Relaxed structures: Pmna PdP2O6(010) on F-43m InAs(110)

1 cell of PdP2O6(010) on 2 of InAs(110), with [001] along [1-10]; the film is strained by +3.8% and −2.9% in the plane and +0.7% along its normal. The learned potential PET-MAD placed the film on the substrate, for up to three pairs of terminations. DFT then relaxed up to 6 Å on each side of the interface, with the rest of the substrate held and the rest of the film rigid, and the same atoms of each slab alone.

The strained slab of Pmna PdP2O6(010) alone (60 O, 20 P and 10 Pd atoms), relaxed in r2SCAN+rVV10:
90
Lattice="4.3047 0 0 0 12.1754 0 0 0 38.4" pbc="T T F"
O 3.863 5.4 6.873
O 1.496 3.83 7.503
O 3.672 2.988 7.886
P 0.066 4.469 7.861
O 1.871 1.207 7.979
P 2.205 2.644 8.275
O 0.185 4.923 9.323
O 1.969 2.832 9.775
Pd 1.683 0.929 10.13
Pd 3.436 6.352 10.175
O 1.475 11.157 10.877
O 2.408 7.784 11.144
O 2.422 5.091 11.335
O 4.131 9.492 11.551
O 4.13 3.308 11.828
O 1.614 1.388 12.028
P 0.892 10.55 12.107
P 3.049 8.578 12.26
P 3.092 4.354 12.462
P 0.853 2.469 12.716
O 1.97 9.588 12.819
O 1.935 3.544 13.19
O 0.229 11.301 13.221
O 3.707 7.884 13.414
O 3.857 5.09 13.519
O 0.023 1.969 13.857
Pd 0.887 0.386 14.7
Pd 3.035 6.474 14.708
O 1.662 1.761 15.898
O 2.263 5.088 15.898
O 2.256 7.857 15.895
O 1.668 11.173 15.879
O 4.124 3.438 16.244
O 4.114 9.515 16.25
P 0.889 2.489 16.95
P 3.036 8.572 16.95
P 0.888 10.466 16.939
P 3.043 4.373 16.951
O 1.967 9.528 17.648
O 1.966 3.43 17.654
O 0.113 1.78 18.012
O 3.816 5.093 18.008
O 3.812 7.852 18.002
O 0.107 11.189 17.986
Pd 0.887 0.386 19.186
Pd 3.035 6.474 19.194
O 1.662 1.761 20.384
O 2.263 5.088 20.383
O 2.256 7.857 20.381
O 1.668 11.173 20.365
O 4.124 3.438 20.73
O 4.114 9.515 20.736
P 0.889 2.489 21.436
P 3.043 4.373 21.437
P 3.036 8.572 21.435
P 0.888 10.466 21.425
O 1.966 3.43 22.14
O 1.967 9.528 22.134
O 0.113 1.78 22.498
O 3.816 5.093 22.493
O 3.812 7.852 22.488
O 0.107 11.189 22.471
Pd 0.887 0.386 23.672
Pd 3.035 6.474 23.679
O 1.662 1.761 24.87
O 2.263 5.088 24.869
O 2.256 7.857 24.867
O 1.668 11.173 24.851
O 4.103 9.506 25.195
O 4.126 3.44 25.269
P 3.027 8.579 25.925
P 0.879 10.453 25.896
P 0.897 2.476 25.959
P 3.039 4.39 25.954
O 1.979 3.426 26.65
O 1.943 9.515 26.613
O 0.09 11.205 26.923
O 3.824 7.881 26.991
O 0.193 1.786 27.084
O 3.744 5.123 27.052
Pd 1.012 0.271 28.215
Pd 3.03 6.562 28.291
O 1.859 10.881 28.988
O 2.329 8.003 29.383
O 4.223 9.563 29.836
P 1.07 10.568 30.288
P 3.136 8.615 30.566
O 0.548 11.8 30.914
O 2.073 9.685 31.151
O 3.721 7.732 31.567
